Relaxed point defects in Ag36Po5Te2Li12 (P-3)

Each is one defect in a periodic cell, named by the atoms that it adds and removes. Nearby atoms may have rearranged, and its site needn't be the most stable one. Unless it was free, the lattice is the bulk crystal's, which may come from another functional.

One Li vacancy (Ag108Li35Po15Te6), relaxed in r2SCAN:
164
Lattice="-7.4683 -4.3118 0 7.4683 -4.3118 0 0 0 53.3409" pbc="T T T"
Ag 0.829 -7.188 1.218
Ag -1.661 -5.747 1.218
Ag 3.318 -5.747 1.218
Ag -4.147 -4.312 1.218
Ag 0.832 -4.312 1.218
Ag 5.811 -4.312 1.218
Ag -1.661 -2.876 1.218
Ag 3.318 -2.876 1.218
Ag 0.829 -1.435 1.218
Ag 0 -5.749 3.603
Ag -2.489 -4.312 3.605
Ag 2.489 -4.312 3.606
Ag -4.979 -2.875 3.603
Ag 0 -2.874 3.603
Ag 4.979 -2.875 3.603
Ag -2.489 -1.437 3.603
Ag 2.489 -1.437 3.603
Ag 0 0 3.606
Ag -0.829 -7.189 5.996
Ag -3.318 -5.747 5.994
Ag 1.661 -5.747 5.995
Ag -5.811 -4.312 5.996
Ag -0.832 -4.312 5.994
Ag 4.147 -4.312 5.995
Ag -3.318 -2.877 5.994
Ag 1.661 -2.877 5.995
Ag -0.828 -1.435 5.996
Ag 0.831 -7.182 8.382
Ag -1.657 -5.753 8.379
Ag 3.322 -5.753 8.38
Ag -4.154 -4.312 8.379
Ag 0.825 -4.312 8.38
Ag 5.804 -4.312 8.382
Ag -1.658 -2.87 8.379
Ag 3.321 -2.87 8.38
Ag 0.832 -1.441 8.382
Ag -2.489 -4.312 10.743
Ag 2.489 -4.312 10.746
Ag -2.487 -7.186 10.779
Ag -0.001 -5.751 10.785
Ag -4.98 -5.747 10.785
Ag -4.98 -2.876 10.779
Ag -0.001 -2.873 10.779
Ag -2.487 -1.437 10.785
Ag 0 0 10.752
Ag -3.329 -5.771 13.144
Ag 1.649 -5.771 13.147
Ag -0.806 -4.309 13.144
Ag 4.174 -4.31 13.147
Ag -3.333 -2.855 13.144
Ag 1.646 -2.854 13.147
Ag -0.84 -7.172 13.166
Ag -5.791 -4.31 13.166
Ag -0.837 -1.454 13.166
Po -2.489 -4.312 15.533
Po 2.489 -4.312 15.536
Po 0 0 15.571
Li -4.99 -2.881 16.32
Li 0 -2.862 16.32
Li 4.99 -2.881 16.32
Li -2.489 -4.312 18.681
Li 2.489 -4.312 18.681
Te 0 -3.08 19.075
Te -4.801 -2.772 19.075
Te 4.801 -2.772 19.075
Li 0 -5.972 19.787
Li -2.296 -1.326 19.787
Li 2.296 -1.326 19.787
Li 0 -2.928 21.844
Li -4.932 -2.848 21.844
Li 4.932 -2.848 21.844
Po 0 -5.777 22.779
Po -2.465 -1.423 22.779
Po 2.465 -1.423 22.779
Li -2.489 -4.312 23.666
Li 2.489 -4.312 23.666
Li 0 0 23.679
Li 0 -5.762 25.65
Li -2.479 -1.431 25.65
Li 2.479 -1.431 25.65
Po -2.489 -4.312 26.605
Po 2.489 -4.312 26.605
Po 0 0 26.623
Li -4.978 -2.874 27.488
Li 0 -2.875 27.488
Li 4.978 -2.874 27.488
Li -2.489 -4.312 29.478
Li 2.489 -4.312 29.478
Li 0 0 29.487
Po -4.977 -2.874 30.432
Po 0 -2.876 30.432
Po 4.977 -2.874 30.432
Li 0 -5.748 31.343
Li -2.49 -1.438 31.343
Li 2.49 -1.438 31.343
Li -4.978 -2.874 33.29
Li 0 -2.875 33.29
Li 4.978 -2.874 33.29
Te 0 -5.749 34.196
Te -2.489 -1.437 34.196
Te 2.489 -1.437 34.196
Li -2.489 -4.312 34.851
Li 2.489 -4.312 34.851
Li 0 0 34.851
Li 0 -5.749 37.094
Li -2.489 -1.437 37.094
Li 2.489 -1.437 37.094
Po -2.489 -4.312 37.795
Po 2.489 -4.312 37.795
Po 0 0 37.795
Ag 0.838 -7.168 40.242
Ag -1.648 -5.766 40.242
Ag 3.331 -5.766 40.242
Ag -4.17 -4.314 40.242
Ag 0.809 -4.314 40.242
Ag 5.788 -4.314 40.242
Ag -1.651 -2.856 40.242
Ag 3.328 -2.856 40.242
Ag 0.842 -1.454 40.242
Ag 0 -5.749 42.607
Ag -2.489 -4.312 42.647
Ag 2.489 -4.312 42.647
Ag -4.979 -2.874 42.603
Ag 0 -2.875 42.603
Ag 4.979 -2.875 42.603
Ag -2.489 -1.437 42.607
Ag 2.489 -1.437 42.607
Ag 0 0 42.648
Ag -0.833 -7.181 45.008
Ag -3.322 -5.754 45.007
Ag 1.657 -5.754 45.007
Ag -5.803 -4.311 45.008
Ag -0.824 -4.311 45.007
Ag 4.155 -4.311 45.007
Ag -3.323 -2.87 45.007
Ag 1.656 -2.87 45.007
Ag -0.832 -1.443 45.008
Ag 0.828 -7.19 47.393
Ag -1.662 -5.745 47.393
Ag 3.317 -5.745 47.393
Ag -4.145 -4.312 47.393
Ag 0.834 -4.312 47.393
Ag 5.813 -4.312 47.393
Ag -1.662 -2.878 47.393
Ag 3.317 -2.878 47.393
Ag 0.828 -1.434 47.393
Ag 0 -5.749 49.783
Ag -2.489 -4.312 49.788
Ag 2.489 -4.312 49.788
Ag -4.979 -2.875 49.784
Ag 0 -2.875 49.784
Ag 4.979 -2.875 49.784
Ag -2.489 -1.437 49.783
Ag 2.489 -1.437 49.783
Ag 0 0 49.788
Ag -0.829 -7.187 52.17
Ag -3.319 -5.748 52.17
Ag 1.66 -5.748 52.17
Ag -5.81 -4.312 52.17
Ag -0.831 -4.312 52.17
Ag 4.148 -4.312 52.17
Ag -3.319 -2.875 52.17
Ag 1.66 -2.875 52.17
Ag -0.829 -1.436 52.17
